Relaxed structures from a DFT study of Cu at the Σ9 (221)[1-10] symmetric tilt grain boundary in fcc Al

They can include metastable forms and reference structures, such as a clean host or a free molecule. Learned potentials proposed many of the starting structures, and made any amorphous part.

A periodic cell (Al159Cu), relaxed in r2SCAN with the first 24 atoms held:
160
Lattice="5.6493 8.4739 0 -5.6493 8.4739 0 0 0 27.4656" pbc="T T T"
Al -1.412 5.202 0.599
Al 1.412 5.202 0.599
Al -1.412 13.676 0.599
Al 1.412 13.676 0.599
Al -2.824 7.484 1.236
Al 0 7.484 1.236
Al 2.824 7.484 1.236
Al 0 15.958 1.236
Al -4.237 9.915 1.793
Al -1.412 9.915 1.793
Al 1.412 9.915 1.793
Al 4.237 9.915 1.793
Al -2.824 5.678 25.673
Al 0 5.678 25.673
Al 2.824 5.678 25.673
Al 0 14.152 25.673
Al -1.412 3.247 26.23
Al 1.412 3.247 26.23
Al -1.412 11.721 26.23
Al 1.412 11.721 26.23
Al 0 0.965 26.867
Al -2.825 9.439 26.867
Al 0 9.439 26.867
Al 2.825 9.439 26.867
Al -0.001 3.746 2.512
Al -2.824 12.22 2.509
Al -0.003 12.219 2.51
Al 2.823 12.219 2.512
Al -1.414 6.106 3.249
Al 1.412 6.107 3.248
Al -1.414 14.582 3.248
Al 1.411 14.581 3.248
Al -0.003 0.015 3.844
Al -2.828 8.492 3.844
Al -0.003 8.491 3.844
Al 2.822 8.489 3.844
Al -1.416 2.345 4.527
Al 1.41 2.344 4.527
Al -1.417 10.818 4.532
Al 1.407 10.818 4.528
Al -2.83 4.686 5.207
Al -0.004 4.688 5.209
Al 2.822 4.687 5.204
Al -0.006 13.161 5.204
Al -4.245 7.068 5.861
Al -1.419 7.069 5.864
Al 1.405 7.068 5.862
Al 4.23 7.067 5.865
Al -0.012 0.946 6.524
Al -2.834 9.419 6.535
Al -0.011 9.419 6.535
Al 2.817 9.419 6.524
Al -1.422 3.297 7.208
Al 1.406 3.29 7.208
Al -1.422 11.759 7.217
Al 1.399 11.763 7.209
Al -2.839 5.643 7.872
Al -0.01 5.643 7.873
Al 2.816 5.634 7.866
Al -0.014 14.108 7.867
Al -4.262 8.016 8.511
Al -1.427 8.027 8.531
Al 1.406 8.017 8.512
Al 4.223 8.02 8.527
Al -0.009 1.899 9.198
Al -2.818 10.352 9.227
Al -0.036 10.351 9.222
Al 2.805 10.373 9.197
Al -1.429 4.236 9.894
Al 1.408 4.218 9.898
Al -1.427 12.696 9.9
Al 1.386 12.691 9.897
Al -2.828 6.624 10.475
Al -0.031 6.629 10.476
Al 2.801 6.601 10.479
Al -0.012 15.073 10.48
Cu -1.435 8.911 11.065
Al -4.228 8.965 11.172
Al 1.371 8.962 11.169
Al 4.22 8.978 11.201
Al -0.001 2.804 11.92
Al -2.807 11.189 11.931
Al -0.054 11.188 11.933
Al 2.792 11.28 11.917
Al -1.43 5.256 12.509
Al 1.382 5.258 12.5
Al -1.431 13.708 12.504
Al 1.405 13.73 12.501
Al -0.056 7.599 13.048
Al 2.797 7.535 13.098
Al -2.811 7.596 13.05
Al -0.012 16.01 13.096
Al -1.424 3.269 14.304
Al 1.407 3.271 14.3
Al -1.425 11.745 14.313
Al 1.394 11.745 14.3
Al -0.014 0.989 14.947
Al 2.812 9.462 14.949
Al -2.841 9.462 14.961
Al -0.011 9.462 14.96
Al -4.246 7.024 15.467
Al -1.43 7.027 15.455
Al 1.385 7.021 15.467
Al 4.219 7.024 15.482
Al -2.835 4.729 16.215
Al -0.015 4.728 16.216
Al 2.809 4.726 16.221
Al -0.011 13.201 16.22
Al -1.427 2.362 16.959
Al 1.396 2.363 16.959
Al -1.426 10.836 16.965
Al 1.4 10.837 16.96
Al -2.836 8.448 17.547
Al -0.015 8.448 17.548
Al 2.809 8.45 17.549
Al -0.012 16.924 17.549
Al -1.423 6.12 18.233
Al 1.399 6.12 18.235
Al -1.424 14.594 18.238
Al 1.403 14.596 18.234
Al -0.013 3.777 18.917
Al -2.838 12.251 18.917
Al -0.011 12.251 18.917
Al 2.812 12.252 18.917
Al -4.247 9.877 19.583
Al -1.423 9.876 19.583
Al 1.401 9.876 19.583
Al 4.226 9.877 19.583
Al -2.833 7.527 20.246
Al -0.009 7.527 20.246
Al 2.815 7.527 20.247
Al -0.008 16.002 20.246
Al -1.421 5.179 20.919
Al 1.403 5.179 20.92
Al -1.42 13.652 20.922
Al 1.406 13.653 20.92
Al -0.006 2.829 21.583
Al -2.83 11.302 21.584
Al -0.005 11.302 21.584
Al 2.819 11.303 21.584
Al -4.24 8.93 22.253
Al -1.416 8.93 22.254
Al 1.409 8.929 22.253
Al 4.233 8.93 22.253
Al -2.83 6.585 22.929
Al -0.005 6.585 22.929
Al 2.819 6.586 22.93
Al -0.005 15.06 22.93
Al -1.416 4.252 23.615
Al 1.409 4.252 23.616
Al -1.415 12.726 23.617
Al 1.409 12.725 23.616
Al 0 1.873 24.212
Al -2.826 10.348 24.212
Al 0.001 10.347 24.212
Al 2.824 10.346 24.212
Al -1.414 7.984 24.949
Al -4.239 7.983 24.951
Al 1.411 7.983 24.951
Al 4.235 7.983 24.95

A slab (Al159), relaxed in r2SCAN with the first 24 atoms held:
159
Lattice="5.6493 8.4739 0 -5.6493 8.4739 0 0 0 38.99" pbc="T T F"
Al -2.827 5.669 17.709
Al -0.002 5.669 17.709
Al 2.822 5.669 17.709
Al -0.003 14.143 17.709
Al -1.415 3.232 18.261
Al 1.41 3.232 18.261
Al -1.415 11.706 18.261
Al 1.41 11.706 18.261
Al -0.003 0.945 18.905
Al -2.827 9.419 18.905
Al -0.003 9.419 18.905
Al 2.822 9.419 18.905
Al -1.415 5.182 20.089
Al 1.41 5.182 20.089
Al -1.415 13.656 20.089
Al 1.41 13.656 20.089
Al -2.827 7.469 20.733
Al -0.002 7.469 20.733
Al 2.822 7.469 20.733
Al -0.002 15.943 20.733
Al -4.239 9.906 21.285
Al -1.415 9.906 21.285
Al 1.41 9.906 21.285
Al 4.234 9.906 21.285
Al -1.432 3.164 6.329
Al 1.392 3.165 6.33
Al -1.431 11.639 6.329
Al 1.394 11.639 6.329
Al -0.021 0.864 6.954
Al -2.844 9.338 6.952
Al -0.02 9.337 6.951
Al 2.804 9.337 6.952
Al -4.253 7.046 7.58
Al -1.428 7.047 7.579
Al 1.396 7.046 7.578
Al 4.221 7.045 7.578
Al -2.839 4.735 8.173
Al -0.015 4.735 8.174
Al 2.81 4.736 8.173
Al -0.014 13.209 8.173
Al -1.43 2.356 8.956
Al 1.395 2.357 8.957
Al -1.43 10.83 8.956
Al 1.395 10.831 8.956
Al -2.838 8.475 9.611
Al -0.013 8.476 9.61
Al 2.812 8.475 9.61
Al 5.636 8.475 9.611
Al -1.423 6.115 10.247
Al 1.402 6.115 10.246
Al -1.423 14.589 10.246
Al 1.402 14.588 10.247
Al -0.011 3.773 10.909
Al -2.836 12.247 10.909
Al -0.011 12.247 10.909
Al 2.813 12.247 10.909
Al -4.251 9.883 11.627
Al -1.426 9.883 11.627
Al 1.399 9.883 11.626
Al 4.223 9.883 11.627
Al -2.835 7.516 12.272
Al -0.009 7.516 12.273
Al 2.815 7.516 12.272
Al -0.009 15.99 12.272
Al -1.422 5.165 12.943
Al 1.403 5.165 12.943
Al -1.421 13.64 12.943
Al 1.404 13.638 12.942
Al -0.005 2.832 13.628
Al -2.829 11.306 13.628
Al -0.004 11.306 13.627
Al 2.819 11.306 13.628
Al -4.241 8.923 14.278
Al -1.415 8.923 14.278
Al 1.41 8.924 14.279
Al 4.233 8.923 14.278
Al -2.829 6.584 14.953
Al -0.004 6.583 14.953
Al 2.821 6.584 14.952
Al -0.003 15.059 14.952
Al -1.417 4.248 15.65
Al 1.407 4.249 15.649
Al -1.417 12.723 15.649
Al 1.408 12.722 15.649
Al -0.005 1.864 16.247
Al -2.829 10.34 16.246
Al -0.004 10.339 16.246
Al 2.819 10.339 16.247
Al -4.239 7.97 16.985
Al -1.415 7.971 16.985
Al 1.41 7.97 16.984
Al 4.235 7.97 16.983
Al 0.002 3.733 22.01
Al -2.825 12.208 22.016
Al -0.003 12.208 22.008
Al 2.823 12.207 22.008
Al -1.414 6.101 22.747
Al 1.411 14.575 22.747
Al 1.414 6.1 22.751
Al -1.416 14.574 22.751
Al 0 0.007 23.348
Al -2.824 8.48 23.344
Al 0.002 8.482 23.347
Al 2.825 8.482 23.345
Al -1.407 2.339 24.041
Al 1.414 2.343 24.039
Al -1.41 10.818 24.041
Al 1.413 10.813 24.04
Al -2.819 4.681 24.711
Al 0.002 4.681 24.712
Al 2.829 4.689 24.735
Al 0.007 13.153 24.711
Al -4.233 7.068 25.366
Al -1.409 7.066 25.365
Al 1.416 7.061 25.373
Al 4.244 7.059 25.373
Al -2.822 9.393 26.047
Al 2.827 9.398 26.044
Al -0.002 0.915 26.066
Al 0.008 9.389 26.063
Al -1.409 3.271 26.709
Al 1.417 3.27 26.711
Al -1.408 11.747 26.711
Al 1.418 11.747 26.708
Al -2.82 5.64 27.362
Al 0.006 5.634 27.364
Al 2.83 5.656 27.411
Al 0.002 14.109 27.367
Al -4.231 8.001 28.088
Al -1.398 7.999 28.086
Al 1.445 7.986 28.096
Al 4.223 7.987 28.092
Al 0.017 1.879 28.732
Al -2.817 10.329 28.724
Al 2.837 10.349 28.724
Al 0.003 10.352 28.729
Al -1.401 4.229 29.366
Al 1.44 4.233 29.354
Al -1.422 12.712 29.358
Al 1.422 12.706 29.366
Al -2.816 6.571 30.029
Al 0.069 6.568 30.018
Al -0.051 15.039 30.02
Al -4.233 8.943 30.804
Al -1.395 8.94 30.806
Al 1.438 8.954 30.761
Al 4.234 8.957 30.765
Al 0.002 2.778 31.384
Al -2.811 11.245 31.375
Al 0.019 11.252 31.388
Al 2.836 11.278 31.393
Al -1.404 5.082 32.019
Al 1.42 5.054 31.961
Al -1.398 13.525 31.969
Al 1.422 13.555 32.023
Al 2.834 7.321 32.435
Al -2.816 7.38 32.643
Al 0.043 7.369 32.63
Al -0.02 15.846 32.636

A slab (Al159), relaxed in r2SCAN with the first 24 atoms held:
159
Lattice="5.6493 8.4739 0 -5.6493 8.4739 0 0 0 38.99" pbc="T T F"
Al -2.827 5.669 17.709
Al -0.002 5.669 17.709
Al 2.822 5.669 17.709
Al -0.003 14.143 17.709
Al -1.415 3.232 18.261
Al 1.41 3.232 18.261
Al -1.415 11.706 18.261
Al 1.41 11.706 18.261
Al -0.003 0.945 18.905
Al -2.827 9.419 18.905
Al -0.003 9.419 18.905
Al 2.822 9.419 18.905
Al -1.415 5.182 20.089
Al 1.41 5.182 20.089
Al -1.415 13.656 20.089
Al 1.41 13.656 20.089
Al -2.827 7.469 20.733
Al -0.002 7.469 20.733
Al 2.822 7.469 20.733
Al -0.002 15.943 20.733
Al -4.239 9.906 21.285
Al -1.415 9.906 21.285
Al 1.41 9.906 21.285
Al 4.234 9.906 21.285
Al -1.432 3.167 6.331
Al 1.392 3.167 6.333
Al -1.431 11.641 6.333
Al 1.393 11.642 6.331
Al -0.02 0.865 6.954
Al -2.845 9.339 6.955
Al -0.019 9.339 6.953
Al 2.804 9.34 6.955
Al -4.254 7.048 7.579
Al -1.429 7.048 7.579
Al 1.396 7.048 7.579
Al 4.221 7.047 7.58
Al -2.839 4.737 8.175
Al -0.015 4.737 8.176
Al 2.81 4.738 8.175
Al -0.014 13.212 8.176
Al -1.43 2.358 8.958
Al 1.395 2.357 8.959
Al -1.429 10.831 8.959
Al 1.396 10.832 8.958
Al -2.837 8.476 9.612
Al -0.012 8.477 9.611
Al 2.812 8.477 9.611
Al 5.637 8.476 9.611
Al -1.423 6.117 10.248
Al 1.403 6.116 10.248
Al -1.422 14.59 10.248
Al 1.402 14.59 10.248
Al -0.011 3.774 10.909
Al -2.835 12.248 10.91
Al -0.011 12.248 10.91
Al 2.814 12.248 10.91
Al -4.249 9.884 11.627
Al -1.425 9.884 11.628
Al 1.399 9.884 11.628
Al 4.224 9.884 11.628
Al -2.833 7.518 12.274
Al -0.008 7.517 12.273
Al 2.817 7.517 12.272
Al -0.008 15.991 12.273
Al -1.42 5.166 12.944
Al 1.405 5.165 12.943
Al -1.42 13.639 12.945
Al 1.405 13.64 12.944
Al -0.003 2.832 13.628
Al -2.828 11.307 13.63
Al -0.003 11.307 13.629
Al 2.821 11.307 13.629
Al -4.239 8.923 14.278
Al -1.414 8.923 14.279
Al 1.411 8.923 14.278
Al 4.235 8.923 14.278
Al -2.828 6.584 14.954
Al -0.003 6.584 14.954
Al 2.822 6.584 14.952
Al -0.003 15.059 14.952
Al -1.416 4.247 15.651
Al 1.408 4.248 15.65
Al -1.415 12.723 15.651
Al 1.409 12.722 15.65
Al -0.004 1.865 16.247
Al -2.828 10.339 16.247
Al -0.003 10.339 16.247
Al 2.821 10.339 16.246
Al -4.239 7.97 16.984
Al -1.413 7.97 16.984
Al 1.411 7.971 16.983
Al 4.236 7.969 16.983
Al -0.002 3.735 22.007
Al -2.827 12.206 22.006
Al -0.003 12.208 22.005
Al 2.823 12.208 22.008
Al -1.418 6.101 22.746
Al -1.418 14.572 22.748
Al 1.409 6.102 22.752
Al 1.405 14.576 22.75
Al -0.003 0.01 23.348
Al -2.83 8.485 23.345
Al -0.002 8.486 23.342
Al 2.819 8.486 23.347
Al -1.414 2.343 24.043
Al 1.411 2.346 24.037
Al -1.415 10.821 24.044
Al 1.41 10.82 24.034
Al -2.826 4.684 24.712
Al -0.004 4.685 24.713
Al 2.824 4.684 24.72
Al -0.004 13.157 24.718
Al -4.24 7.071 25.368
Al -1.419 7.071 25.361
Al 1.406 7.072 25.373
Al 4.23 7.07 25.364
Al -2.828 9.406 26.049
Al -0.003 0.923 26.057
Al -0.01 9.406 26.051
Al 2.811 9.397 26.058
Al -1.42 3.275 26.712
Al 1.408 3.273 26.715
Al 1.403 11.749 26.713
Al -1.419 11.759 26.743
Al -2.837 5.648 27.361
Al -0.008 5.647 27.36
Al 2.814 5.642 27.357
Al -0.008 14.12 27.358
Al -4.25 8.008 28.105
Al -1.42 8.007 28.075
Al 1.409 8.009 28.11
Al 4.233 8.009 28.073
Al -0.008 1.876 28.736
Al -2.834 10.348 28.744
Al -0.002 10.351 28.745
Al 2.82 10.351 28.737
Al -1.42 4.239 29.356
Al 1.406 4.234 29.361
Al -1.419 12.722 29.408
Al 1.405 12.707 29.36
Al -2.837 6.59 30.029
Al -0.012 6.589 30.03
Al 2.828 6.564 30.04
Al -0.029 15.037 30.04
Al -1.422 8.948 30.791
Al 4.229 8.966 30.792
Al -4.249 8.974 30.854
Al 1.41 8.973 30.851
Al -0.016 2.818 31.388
Al -2.816 11.307 31.397
Al -0.021 11.306 31.387
Al 2.821 11.294 31.388
Al -1.42 5.103 32.007
Al 1.413 5.112 32.002
Al 1.394 13.587 31.998
Al 2.826 7.348 32.631
Al -0.024 15.826 32.629
Al -2.822 7.415 32.661
Al -0.023 7.416 32.663

A slab (Al159), relaxed in r2SCAN with the first 24 atoms held:
159
Lattice="5.6493 8.4739 0 -5.6493 8.4739 0 0 0 38.99" pbc="T T F"
Al -2.827 5.669 17.709
Al -0.002 5.669 17.709
Al 2.822 5.669 17.709
Al -0.003 14.143 17.709
Al -1.415 3.232 18.261
Al 1.41 3.232 18.261
Al -1.415 11.706 18.261
Al 1.41 11.706 18.261
Al -0.003 0.945 18.905
Al -2.827 9.419 18.905
Al -0.003 9.419 18.905
Al 2.822 9.419 18.905
Al -1.415 5.182 20.089
Al 1.41 5.182 20.089
Al -1.415 13.656 20.089
Al 1.41 13.656 20.089
Al -2.827 7.469 20.733
Al -0.002 7.469 20.733
Al 2.822 7.469 20.733
Al -0.002 15.943 20.733
Al -4.239 9.906 21.285
Al -1.415 9.906 21.285
Al 1.41 9.906 21.285
Al 4.234 9.906 21.285
Al -1.429 3.164 6.331
Al 1.397 3.164 6.329
Al -1.428 11.64 6.328
Al 1.396 11.639 6.33
Al -0.017 0.863 6.952
Al -2.842 9.338 6.954
Al -0.018 9.337 6.952
Al 2.807 9.337 6.953
Al -4.25 7.046 7.579
Al -1.426 7.046 7.58
Al 1.398 7.046 7.579
Al 4.224 7.046 7.578
Al -2.837 4.735 8.175
Al -0.012 4.735 8.175
Al 2.812 4.736 8.172
Al -0.012 13.209 8.174
Al -1.427 2.356 8.957
Al 1.398 2.357 8.956
Al -1.427 10.831 8.955
Al 1.397 10.83 8.956
Al -2.835 8.476 9.611
Al -0.01 8.476 9.611
Al 2.815 8.475 9.611
Al 5.639 8.475 9.61
Al -1.42 6.115 10.248
Al 1.405 6.115 10.247
Al -1.421 14.589 10.247
Al 1.404 14.589 10.247
Al -0.008 3.773 10.908
Al -2.834 12.247 10.908
Al -0.009 12.247 10.909
Al 2.816 12.247 10.909
Al -4.248 9.883 11.627
Al -1.424 9.883 11.627
Al 1.401 9.883 11.627
Al 4.226 9.884 11.627
Al -2.831 7.516 12.273
Al -0.007 7.516 12.272
Al 2.818 7.516 12.273
Al -0.006 15.99 12.273
Al -1.418 5.164 12.943
Al 1.406 5.165 12.943
Al -1.418 13.639 12.944
Al 1.406 13.639 12.943
Al -0.002 2.832 13.628
Al -2.827 11.307 13.628
Al -0.002 11.306 13.628
Al 2.823 11.305 13.628
Al -4.238 8.923 14.278
Al -1.413 8.923 14.277
Al 1.412 8.923 14.278
Al 4.237 8.923 14.278
Al -2.826 6.585 14.952
Al -0.002 6.583 14.953
Al 2.823 6.583 14.953
Al -0.002 15.058 14.953
Al -1.415 4.249 15.649
Al 1.41 12.722 15.649
Al 1.409 4.248 15.65
Al -1.415 12.723 15.651
Al -0.004 1.864 16.245
Al -2.828 10.338 16.245
Al -0.003 10.339 16.246
Al 2.822 10.338 16.245
Al -4.239 7.97 16.986
Al -1.413 7.971 16.985
Al 1.412 7.971 16.985
Al 4.235 7.97 16.983
Al -0.003 3.734 22.009
Al -2.83 12.206 22.009
Al -0.005 12.205 22.003
Al 2.821 12.207 22.005
Al -1.417 6.103 22.747
Al 1.405 14.577 22.747
Al 1.404 6.103 22.75
Al -1.419 14.575 22.751
Al -0.006 0.014 23.344
Al -0.007 8.488 23.342
Al 2.82 8.484 23.347
Al -2.831 8.485 23.351
Al -1.419 2.348 24.04
Al 1.408 2.347 24.043
Al -1.42 10.82 24.041
Al 1.406 10.821 24.039
Al -2.831 4.685 24.709
Al -0.006 4.688 24.719
Al 2.819 4.689 24.712
Al -0.005 13.161 24.714
Al -4.243 7.073 25.363
Al -1.421 7.072 25.368
Al 1.4 7.067 25.372
Al 4.231 7.067 25.368
Al -0.01 0.928 26.048
Al -0.014 9.4 26.047
Al 2.813 9.399 26.044
Al -2.837 9.411 26.071
Al -1.425 3.275 26.717
Al 1.401 3.276 26.711
Al -1.425 11.753 26.711
Al 1.401 11.753 26.717
Al -2.842 5.649 27.354
Al -0.012 5.64 27.378
Al 2.813 5.652 27.356
Al -0.019 14.114 27.376
Al -4.253 8.018 28.081
Al -1.426 8.022 28.088
Al 1.401 8.011 28.08
Al 4.225 8.01 28.079
Al -0.015 1.88 28.735
Al -0.012 10.355 28.738
Al 2.811 10.354 28.729
Al -2.838 10.368 28.797
Al -1.428 4.24 29.372
Al 1.417 4.221 29.382
Al -1.443 12.695 29.378
Al 1.398 12.714 29.37
Al -2.846 6.584 30.016
Al -0.021 6.598 30.032
Al 2.806 6.595 30.023
Al -0.017 15.073 30.031
Al -4.242 8.986 30.812
Al -1.439 8.986 30.808
Al 1.397 8.974 30.81
Al 4.218 8.973 30.81
Al -0.013 2.824 31.374
Al -0.024 11.298 31.374
Al 2.806 11.286 31.396
Al -1.454 5.115 32.02
Al 1.397 5.077 31.995
Al -1.442 13.55 31.992
Al 1.412 13.591 32.02
Al -2.846 7.425 32.651
Al -0.006 7.388 32.657
Al 2.803 7.387 32.66
Al -0.04 15.864 32.656

A slab (Al159), relaxed in r2SCAN with the first 24 atoms held:
159
Lattice="5.6493 8.4739 0 -5.6493 8.4739 0 0 0 38.99" pbc="T T F"
Al -2.827 5.669 17.709
Al -0.002 5.669 17.709
Al 2.822 5.669 17.709
Al -0.003 14.143 17.709
Al -1.415 3.232 18.261
Al 1.41 3.232 18.261
Al -1.415 11.706 18.261
Al 1.41 11.706 18.261
Al -0.003 0.945 18.905
Al -2.827 9.419 18.905
Al -0.003 9.419 18.905
Al 2.822 9.419 18.905
Al -1.415 5.182 20.089
Al 1.41 5.182 20.089
Al -1.415 13.656 20.089
Al 1.41 13.656 20.089
Al -2.827 7.469 20.733
Al -0.002 7.469 20.733
Al 2.822 7.469 20.733
Al -0.002 15.943 20.733
Al -4.239 9.906 21.285
Al -1.415 9.906 21.285
Al 1.41 9.906 21.285
Al 4.234 9.906 21.285
Al -1.432 3.167 6.332
Al 1.392 3.166 6.328
Al -1.432 11.64 6.328
Al 1.392 11.642 6.33
Al -0.02 0.866 6.955
Al -2.845 9.339 6.952
Al -0.021 9.339 6.954
Al 2.804 9.34 6.955
Al -4.253 7.048 7.58
Al -1.429 7.048 7.581
Al 1.396 7.048 7.577
Al 4.22 7.047 7.579
Al -2.839 4.737 8.176
Al -0.015 4.737 8.174
Al 2.809 4.737 8.171
Al -0.016 13.211 8.174
Al -1.431 2.359 8.959
Al 1.394 2.358 8.956
Al -1.431 10.832 8.956
Al 1.394 10.833 8.958
Al -2.838 8.477 9.612
Al -0.014 8.477 9.611
Al 2.811 8.476 9.611
Al 5.636 8.477 9.612
Al -1.423 6.116 10.248
Al 1.401 6.116 10.246
Al -1.423 14.59 10.246
Al 1.401 14.59 10.249
Al -0.011 3.775 10.91
Al -2.837 12.248 10.909
Al -0.013 12.249 10.91
Al 2.813 12.249 10.911
Al -4.251 9.886 11.627
Al -1.426 9.885 11.628
Al 1.398 9.885 11.628
Al 4.223 9.884 11.628
Al -2.834 7.519 12.274
Al -0.009 7.518 12.273
Al 2.815 7.517 12.272
Al -0.01 15.992 12.273
Al -1.421 5.166 12.945
Al 1.404 5.166 12.944
Al -1.422 13.64 12.943
Al 1.403 13.64 12.944
Al -0.005 2.834 13.628
Al -2.829 11.308 13.629
Al -0.005 11.307 13.628
Al 2.819 11.307 13.628
Al -4.24 8.925 14.278
Al -1.415 8.925 14.279
Al 1.409 8.925 14.279
Al 4.232 8.925 14.279
Al -2.828 6.585 14.954
Al -0.003 6.585 14.954
Al 2.821 6.585 14.952
Al -0.005 15.058 14.953
Al 1.409 4.249 15.649
Al -1.417 12.722 15.648
Al 1.406 12.723 15.649
Al -1.416 4.25 15.651
Al -0.005 1.865 16.247
Al -2.83 10.34 16.247
Al -0.005 10.339 16.247
Al 2.82 10.339 16.247
Al -4.24 7.97 16.984
Al -1.414 7.972 16.985
Al 1.41 7.97 16.985
Al 4.235 7.97 16.985
Al 0.002 3.734 22.003
Al -2.826 12.209 22.012
Al -0.002 12.211 22.009
Al 2.824 12.209 22.005
Al -1.415 6.1 22.745
Al 1.411 6.105 22.749
Al -1.415 14.579 22.749
Al 1.41 14.575 22.747
Al -0.002 0.01 23.346
Al -2.827 8.483 23.341
Al -0.001 8.485 23.346
Al 2.824 8.482 23.349
Al -1.412 2.344 24.037
Al 1.412 2.346 24.043
Al -1.414 10.819 24.04
Al 1.412 10.818 24.036
Al -2.821 4.683 24.711
Al 0.005 4.684 24.711
Al 2.826 4.69 24.726
Al 0 13.16 24.71
Al -4.24 7.07 25.361
Al -1.408 7.071 25.363
Al 1.415 7.069 25.377
Al 4.236 7.069 25.377
Al -2.827 9.407 26.045
Al 2.82 9.403 26.046
Al -0.003 0.931 26.054
Al -0.001 9.406 26.055
Al -1.409 3.271 26.717
Al 1.413 3.284 26.725
Al 1.405 11.746 26.715
Al -1.415 11.757 26.724
Al -2.827 5.641 27.339
Al 0.006 5.644 27.361
Al 2.821 5.661 27.403
Al -0.011 14.117 27.36
Al -4.241 8.007 28.068
Al -1.411 8.009 28.069
Al 1.413 8.015 28.091
Al 4.236 8.015 28.091
Al -2.827 10.35 28.727
Al 2.824 10.341 28.743
Al -0.007 1.873 28.764
Al 0.004 10.346 28.764
Al -1.409 4.226 29.348
Al 1.411 12.7 29.347
Al 1.418 4.244 29.388
Al -1.419 12.718 29.389
Al -2.827 6.575 29.979
Al -0.012 6.585 30.02
Al 0.005 15.061 30.018
Al 2.821 6.64 30.119
Al -4.227 8.965 30.788
Al -1.428 8.962 30.788
Al 1.41 8.935 30.891
Al 4.237 8.939 30.892
Al 0.017 2.823 31.411
Al -2.829 11.289 31.404
Al -0.025 11.294 31.409
Al 2.821 11.258 31.388
Al -1.432 5.08 31.97
Al 1.425 13.554 31.967
Al 1.417 5.176 32.054
Al -1.424 13.645 32.055
Al -2.827 7.366 32.607
Al -0.086 7.38 32.651
Al 0.081 15.855 32.651

A slab (Al159), relaxed in r2SCAN with the first 24 atoms held:
159
Lattice="5.6493 8.4739 0 -5.6493 8.4739 0 0 0 38.99" pbc="T T F"
Al -2.827 5.669 17.709
Al -0.002 5.669 17.709
Al 2.822 5.669 17.709
Al -0.003 14.143 17.709
Al -1.415 3.232 18.261
Al 1.41 3.232 18.261
Al -1.415 11.706 18.261
Al 1.41 11.706 18.261
Al -0.003 0.945 18.905
Al -2.827 9.419 18.905
Al -0.003 9.419 18.905
Al 2.822 9.419 18.905
Al -1.415 5.182 20.089
Al 1.41 5.182 20.089
Al -1.415 13.656 20.089
Al 1.41 13.656 20.089
Al -2.827 7.469 20.733
Al -0.002 7.469 20.733
Al 2.822 7.469 20.733
Al -0.002 15.943 20.733
Al -4.239 9.906 21.285
Al -1.415 9.906 21.285
Al 1.41 9.906 21.285
Al 4.234 9.906 21.285
Al -1.432 3.168 6.331
Al 1.393 3.168 6.331
Al -1.432 11.644 6.333
Al 1.392 11.643 6.331
Al -0.021 0.866 6.954
Al -2.846 9.342 6.956
Al -0.021 9.342 6.956
Al 2.804 9.341 6.954
Al -4.254 7.05 7.58
Al 4.219 7.05 7.581
Al -1.429 7.05 7.58
Al 1.395 7.05 7.582
Al -2.84 4.739 8.175
Al -0.016 4.739 8.175
Al 2.809 4.74 8.176
Al -0.015 13.214 8.175
Al -1.431 2.36 8.958
Al 1.394 2.36 8.958
Al -1.431 10.835 8.96
Al 1.395 10.834 8.958
Al -2.838 8.478 9.612
Al -0.013 8.479 9.613
Al 2.811 8.479 9.612
Al 5.636 8.478 9.612
Al -1.423 6.117 10.247
Al 1.401 6.117 10.249
Al -1.423 14.591 10.249
Al 1.401 14.591 10.248
Al -0.012 3.776 10.911
Al -0.012 12.25 10.911
Al 2.813 12.25 10.911
Al -2.837 12.25 10.911
Al -4.251 9.886 11.628
Al -1.426 9.886 11.629
Al 1.399 9.886 11.628
Al 4.223 9.887 11.628
Al -2.833 7.518 12.273
Al -0.01 7.518 12.273
Al 2.815 7.519 12.273
Al -0.009 15.993 12.274
Al -1.421 5.167 12.944
Al 1.403 5.168 12.945
Al -1.421 13.642 12.944
Al 1.404 13.641 12.944
Al -0.005 2.835 13.63
Al -2.829 11.309 13.628
Al -0.004 11.308 13.628
Al 2.82 11.309 13.629
Al -4.239 8.924 14.279
Al -1.415 8.925 14.279
Al 1.409 8.925 14.278
Al 4.234 8.926 14.279
Al -2.828 6.585 14.953
Al -0.003 6.586 14.954
Al 2.821 6.585 14.954
Al -0.003 15.059 14.954
Al -1.417 4.249 15.649
Al 1.408 12.724 15.65
Al 1.408 4.25 15.65
Al -1.417 12.724 15.65
Al -0.004 1.866 16.247
Al -2.829 10.34 16.247
Al -0.005 10.34 16.247
Al 2.821 10.34 16.246
Al -4.238 7.97 16.985
Al -1.414 7.97 16.985
Al 1.411 7.971 16.985
Al 4.235 7.972 16.985
Al -0.002 3.732 22.006
Al -2.827 12.21 22.008
Al -0.003 12.207 22.008
Al 2.822 12.207 22.007
Al -1.417 6.101 22.748
Al 1.408 6.101 22.748
Al 1.408 14.575 22.749
Al -1.417 14.574 22.75
Al -0.006 0.013 23.345
Al -2.827 8.483 23.348
Al -0.005 8.482 23.347
Al 2.82 8.483 23.345
Al -1.417 2.347 24.042
Al 1.409 2.347 24.044
Al -1.415 10.821 24.042
Al 1.409 10.821 24.043
Al -2.826 4.683 24.714
Al -0.001 4.684 24.716
Al 2.822 4.681 24.717
Al 0.001 13.157 24.718
Al -4.241 7.067 25.365
Al -1.415 7.067 25.374
Al 1.407 7.066 25.366
Al 4.231 7.068 25.368
Al -2.833 9.398 26.046
Al -0.005 9.396 26.048
Al -0.008 0.926 26.055
Al 2.816 9.4 26.055
Al -1.419 3.275 26.717
Al 1.408 3.27 26.729
Al 1.401 11.743 26.731
Al -1.417 11.751 26.715
Al -2.835 5.644 27.359
Al -0.005 5.642 27.36
Al 2.818 5.643 27.36
Al -0.008 14.115 27.363
Al -4.24 8.01 28.087
Al -1.417 8.018 28.085
Al 1.405 8.011 28.092
Al 4.233 8.011 28.084
Al -0.003 1.874 28.746
Al 2.815 10.352 28.744
Al -2.81 10.335 28.758
Al -0.029 10.334 28.758
Al -1.418 4.233 29.362
Al 1.407 4.241 29.375
Al -1.414 12.71 29.369
Al 1.408 12.714 29.374
Al -2.82 6.604 30.026
Al -0.022 6.61 30.026
Al 2.817 6.593 30.028
Al -0.008 15.063 30.025
Al -4.191 8.962 30.813
Al 1.356 8.959 30.813
Al 4.234 8.96 30.814
Al -0.018 2.797 31.392
Al -2.817 11.26 31.39
Al -0.019 11.26 31.392
Al 2.828 11.269 31.392
Al -1.42 5.094 32.002
Al 1.408 5.095 32.02
Al -1.42 13.561 32.023
Al 1.404 13.569 32.017
Al -2.82 7.414 32.621
Al -0.017 7.412 32.622
Al 2.825 7.39 32.654
Al -0.008 15.864 32.652
